Relaxed structures: F-43m AlAs(100) on C2/m BiSe2(100)

6 cells of AlAs(100) on 2 of BiSe2(100), with [011] along [010]; the film is strained by +3.9% and +1.0% in the plane and −2.4% along its normal. The learned potential PET-MAD placed the film on the substrate, for up to three pairs of terminations. DFT then relaxed up to 6 Å on each side of the interface, with the rest of the substrate held and the rest of the film rigid, and the same atoms of each slab alone.

The strained slab of F-43m AlAs(100) alone (42 Al and 42 As atoms), relaxed in r2SCAN+rVV10:
84
Lattice="-8.3243 0 0 -4.1622 -12.1382 0 0 0 33.6" pbc="T T F"
As -7.962 -10.948 6.835
As -3.8 -6.904 6.833
As -7.962 -2.86 6.835
Al -9.458 -10.921 8.584
Al -6.466 -10.921 8.584
Al -10.628 -6.876 8.583
Al -5.295 -6.876 8.583
Al -6.466 -2.83 8.585
Al -1.133 -2.83 8.585
As -10.04 -8.898 9.876
As -5.883 -8.897 9.877
As -5.878 -4.854 9.877
As -1.721 -4.853 9.877
As -5.883 -0.806 9.877
As -1.716 -0.806 9.876
Al -7.962 -8.871 11.261
Al -3.799 -8.927 11.256
Al -7.962 -4.881 11.257
Al -3.799 -4.824 11.26
Al -7.962 -0.778 11.261
Al -3.8 -0.835 11.256
As -3.799 -6.876 12.65
As -7.961 -10.923 12.65
As -3.799 -10.92 12.682
As -7.961 -6.875 12.682
As -7.961 -2.83 12.65
As -3.799 -2.828 12.682
Al -10.042 -10.919 14.022
Al -5.88 -10.919 14.022
Al -10.042 -6.873 14.022
Al -5.88 -6.873 14.022
Al -5.88 -2.827 14.022
Al -1.718 -2.827 14.022
As -10.042 -8.897 15.426
As -5.88 -8.897 15.426
As -5.88 -4.851 15.426
As -1.718 -4.851 15.426
As -5.88 -0.805 15.426
As -1.718 -0.805 15.426
Al -7.961 -8.896 16.788
Al -3.799 -8.896 16.788
Al -7.961 -4.85 16.788
Al -3.799 -4.85 16.788
Al -7.961 -0.804 16.788
Al -3.799 -0.804 16.788
As -7.961 -10.92 18.192
As -3.799 -10.92 18.192
As -7.961 -6.874 18.192
As -3.799 -6.874 18.192
As -7.961 -2.828 18.192
As -3.799 -2.828 18.192
Al -10.042 -10.919 19.554
Al -5.88 -10.919 19.554
Al -10.042 -6.873 19.554
Al -5.88 -6.873 19.554
Al -5.88 -2.827 19.554
Al -1.718 -2.827 19.554
As -10.042 -8.897 20.957
As -5.88 -8.897 20.957
As -5.88 -4.851 20.957
As -1.718 -4.851 20.957
As -5.88 -0.805 20.957
As -1.718 -0.805 20.957
Al -7.938 -8.891 22.307
Al -3.822 -8.892 22.312
Al -7.985 -4.845 22.312
Al -3.776 -4.845 22.307
Al -7.938 -0.799 22.307
Al -3.822 -0.799 22.312
As -7.966 -10.912 23.726
As -3.801 -10.918 23.724
As -7.963 -6.872 23.724
As -3.804 -6.866 23.726
As -7.966 -2.819 23.726
As -3.801 -2.825 23.724
Al -5.881 -11.445 24.974
Al -10.046 -10.375 24.976
Al -10.043 -7.399 24.974
Al -5.884 -6.329 24.976
Al -5.881 -3.353 24.974
Al -1.721 -2.282 24.976
As -10.071 -8.886 26.76
As -5.909 -4.84 26.76
As -1.747 -0.794 26.76

The interface (42 Al, 42 As, 32 Bi and 64 Se atoms), relaxed in r2SCAN+rVV10:
180
Lattice="-8.3243 0 0 -4.1622 -12.1382 0 0 0 60.48" pbc="T T F"
Se -8.303 -11.641 7.508
Se -4.141 -11.641 7.508
Bi -10.932 -7.872 8.244
Bi -6.77 -7.872 8.244
Se -10.04 -5.537 8.716
Se -5.878 -5.537 8.716
Bi -6.217 -0.064 9.297
Bi -2.055 -0.064 9.297
Se -8.309 -2.194 9.467
Se -4.147 -2.194 9.467
Se -8.895 -8.065 10.117
Se -4.733 -8.065 10.117
Se -8.311 -10.218 11.107
Se -4.149 -10.218 11.107
Se -8.312 -3.223 11.617
Se -4.15 -3.223 11.617
Bi -6.222 -5.235 11.997
Bi -2.059 -5.235 11.997
Se -6.281 -0.433 12.697
Se -2.118 -0.433 12.697
Bi -10.405 -9.893 13.236
Bi -6.243 -9.893 13.236
Se -8.324 -6.965 13.387
Se -4.162 -6.965 13.387
Se -6.243 -4.004 14.469
Se -2.081 -4.004 14.469
Bi -8.324 -1.076 14.62
Bi -4.162 -1.076 14.62
Se -8.324 -10.545 15.19
Se -4.162 -10.545 15.19
Bi -8.324 -5.651 15.779
Bi -4.162 -5.651 15.779
Se -10.405 -7.713 16.119
Se -6.243 -7.713 16.119
Se -6.243 -0.873 16.773
Se -2.081 -0.873 16.773
Se -6.243 -3.046 17.738
Se -2.081 -3.046 17.738
Se -10.405 -8.345 18.392
Se -6.243 -8.345 18.392
Bi -8.324 -10.407 18.732
Bi -4.162 -10.407 18.732
Se -8.324 -5.513 19.32
Se -4.162 -5.513 19.32
Bi -8.324 -2.844 19.892
Bi -4.162 -2.844 19.892
Se -10.405 -12.054 20.042
Se -6.243 -12.054 20.042
Se -8.324 -9.093 21.124
Se -4.162 -9.093 21.124
Bi -10.405 -6.165 21.275
Bi -6.243 -6.165 21.275
Se -6.243 -3.496 21.846
Se -2.081 -3.496 21.846
Bi -10.405 -10.74 22.434
Bi -6.243 -10.74 22.434
Se -8.324 -0.664 22.774
Se -4.162 -0.664 22.774
Se -8.324 -5.962 23.428
Se -4.162 -5.962 23.428
Se -8.324 -8.136 24.394
Se -4.162 -8.136 24.394
Se -8.324 -1.296 25.048
Se -4.162 -1.296 25.048
Bi -6.243 -3.358 25.387
Bi -2.081 -3.358 25.387
Se -10.405 -10.602 25.976
Se -6.243 -10.602 25.976
Bi -10.405 -7.933 26.547
Bi -6.243 -7.933 26.547
Se -8.324 -5.005 26.698
Se -4.162 -5.005 26.698
Se -6.243 -2.044 27.779
Se -2.081 -2.044 27.779
Bi -8.324 -11.254 27.93
Bi -4.162 -11.254 27.93
Se -8.331 -8.578 28.461
Se -4.143 -8.573 28.49
Bi -8.417 -3.734 29.079
Bi -4.224 -3.679 29.088
Se -6.308 -5.828 29.595
Se -2.138 -5.678 29.565
Se -6.175 -11.391 30.016
Se -10.376 -11.077 30.042
Se -6.026 -1.122 30.927
Bi -4.943 -9.534 31.479
Se -6.29 -6.787 31.767
Se -10.203 -5.562 31.95
Bi -8.859 -7.85 32.208
Se -1.866 -1.946 32.282
Se -5.093 -3.508 32.999
Bi -4.209 -0.884 33.205
Se -11.327 -10.86 33.43
Se -6.676 -10.079 33.569
Bi -7.968 -1.444 33.657
Se -1.437 -3.964 34.76
Al -4.759 -10.429 34.963
Al -8.781 -7.652 35.029
Al -3.934 -3.852 35.024
As -4.53 -1.634 36.127
As -0.484 -0.507 36.198
As -8.795 -9.648 36.314
As -4.624 -5.873 36.409
As -8.929 -5.586 36.376
As -4.585 -8.584 36.572
Al -6.653 -1.09 37.46
Al -2.545 -1.145 37.514
Al -6.811 -9.166 37.716
Al -6.728 -5.266 37.661
Al -10.741 -9.175 37.755
Al -2.617 -5.391 37.839
As -6.729 -3.14 38.935
As -10.841 -11.299 39.038
As -6.686 -11.286 39.029
As -2.512 -3.187 38.987
As -6.788 -7.199 39.17
As -2.528 -7.294 39.301
Al -8.767 -11.282 40.421
Al -4.612 -11.3 40.412
Al -8.779 -3.199 40.405
Al -4.624 -3.18 40.375
Al -8.788 -7.233 40.545
Al -4.675 -7.246 40.489
As -8.787 -9.263 41.85
As -4.625 -9.263 41.85
As -8.787 -5.217 41.85
As -4.625 -5.217 41.85
As -4.625 -1.171 41.85
As -0.463 -1.171 41.85
Al -10.869 -9.263 43.212
Al -6.706 -9.263 43.212
Al -6.706 -5.217 43.212
Al -2.544 -5.217 43.212
Al -6.706 -1.171 43.212
Al -2.544 -1.171 43.212
As -10.868 -11.286 44.616
As -6.706 -11.286 44.616
As -6.706 -7.24 44.616
As -2.544 -7.24 44.616
As -6.706 -3.194 44.616
As -2.544 -3.194 44.616
Al -8.788 -11.286 45.977
Al -4.625 -11.286 45.977
Al -8.788 -7.24 45.977
Al -4.625 -7.24 45.977
Al -8.787 -3.194 45.977
Al -4.625 -3.194 45.977
As -8.787 -9.263 47.381
As -4.625 -9.263 47.381
As -8.787 -5.217 47.381
As -4.625 -5.217 47.381
As -4.625 -1.171 47.381
As -0.463 -1.171 47.381
Al -10.869 -9.263 48.743
Al -6.706 -9.263 48.743
Al -6.706 -5.217 48.743
Al -2.544 -5.217 48.743
Al -6.706 -1.171 48.743
Al -2.544 -1.171 48.743
As -6.707 -11.269 50.145
As -2.545 -7.223 50.145
As -6.707 -3.177 50.145
As -10.867 -11.303 50.151
As -6.705 -7.257 50.151
As -2.543 -3.211 50.151
Al -8.781 -11.276 51.544
Al -4.63 -11.276 51.543
Al -8.793 -7.23 51.543
Al -4.619 -7.23 51.544
Al -8.781 -3.184 51.544
Al -4.63 -3.184 51.543
Al -6.709 -9.235 52.657
Al -2.547 -5.189 52.657
Al -6.709 -1.142 52.657
As -8.998 -9.253 52.986
As -4.418 -9.254 52.988
As -8.58 -5.208 52.988
As -4.835 -5.207 52.986
As -4.418 -1.162 52.988
As -0.673 -1.161 52.986

The strained slab of F-43m AlAs(100) alone (42 Al and 42 As atoms), relaxed in r2SCAN+rVV10:
84
Lattice="-8.3243 0 0 -4.1622 -12.1382 0 0 0 30.24" pbc="T T F"
As -8.79 -9.528 6.715
As -4.628 -8.992 6.715
As -4.628 -5.482 6.715
As -8.79 -4.946 6.715
As -8.79 -1.436 6.715
As -4.628 -0.9 6.715
Al -4.629 -11.283 6.811
Al -8.791 -7.237 6.809
Al -4.629 -3.191 6.81
Al -10.871 -9.259 8.16
Al -6.709 -9.259 8.161
Al -6.709 -5.214 8.161
Al -2.547 -5.213 8.161
Al -6.709 -1.167 8.161
Al -2.547 -1.168 8.16
As -10.882 -11.282 9.597
As -6.699 -11.282 9.596
As -6.72 -7.236 9.597
As -2.537 -7.237 9.597
As -6.699 -3.19 9.597
As -2.558 -3.19 9.597
Al -8.791 -11.282 10.948
Al -4.629 -7.236 10.948
Al -8.791 -3.19 10.948
Al -4.629 -11.282 10.963
Al -8.791 -7.236 10.963
Al -4.629 -3.19 10.963
As -8.793 -9.259 12.359
As -4.631 -9.259 12.359
As -8.793 -5.213 12.359
As -4.631 -5.213 12.359
As -4.631 -1.167 12.359
As -0.468 -1.167 12.359
Al -10.874 -9.259 13.721
Al -6.712 -9.259 13.721
Al -6.712 -5.213 13.721
Al -2.55 -5.213 13.721
Al -6.712 -1.167 13.721
Al -2.549 -1.167 13.721
As -10.874 -11.282 15.125
As -6.712 -11.282 15.125
As -6.712 -7.236 15.125
As -2.55 -7.236 15.125
As -6.712 -3.19 15.125
As -2.55 -3.19 15.125
Al -8.793 -11.282 16.487
Al -4.631 -11.282 16.487
Al -8.793 -7.236 16.487
Al -4.631 -7.236 16.487
Al -8.793 -3.189 16.487
Al -4.631 -3.189 16.487
As -8.793 -9.259 17.89
As -4.631 -9.259 17.89
As -8.793 -5.213 17.89
As -4.631 -5.213 17.89
As -4.631 -1.167 17.89
As -0.468 -1.167 17.89
Al -10.874 -9.259 19.252
Al -6.712 -9.259 19.252
Al -6.712 -5.213 19.252
Al -2.55 -5.213 19.252
Al -6.712 -1.167 19.252
Al -2.549 -1.167 19.252
As -10.872 -11.299 20.661
As -6.713 -11.265 20.654
As -6.71 -7.253 20.661
As -2.55 -7.219 20.654
As -6.713 -3.173 20.654
As -2.548 -3.206 20.661
Al -8.787 -11.272 22.053
Al -4.636 -11.272 22.052
Al -8.798 -7.226 22.052
Al -4.624 -7.226 22.053
Al -8.787 -3.18 22.053
Al -4.636 -3.179 22.052
Al -6.714 -9.23 23.166
Al -2.552 -5.184 23.166
Al -6.714 -1.138 23.166
As -9.003 -9.249 23.495
As -4.423 -9.25 23.497
As -8.585 -5.204 23.497
As -4.841 -5.203 23.495
As -4.423 -1.158 23.497
As -0.679 -1.157 23.495
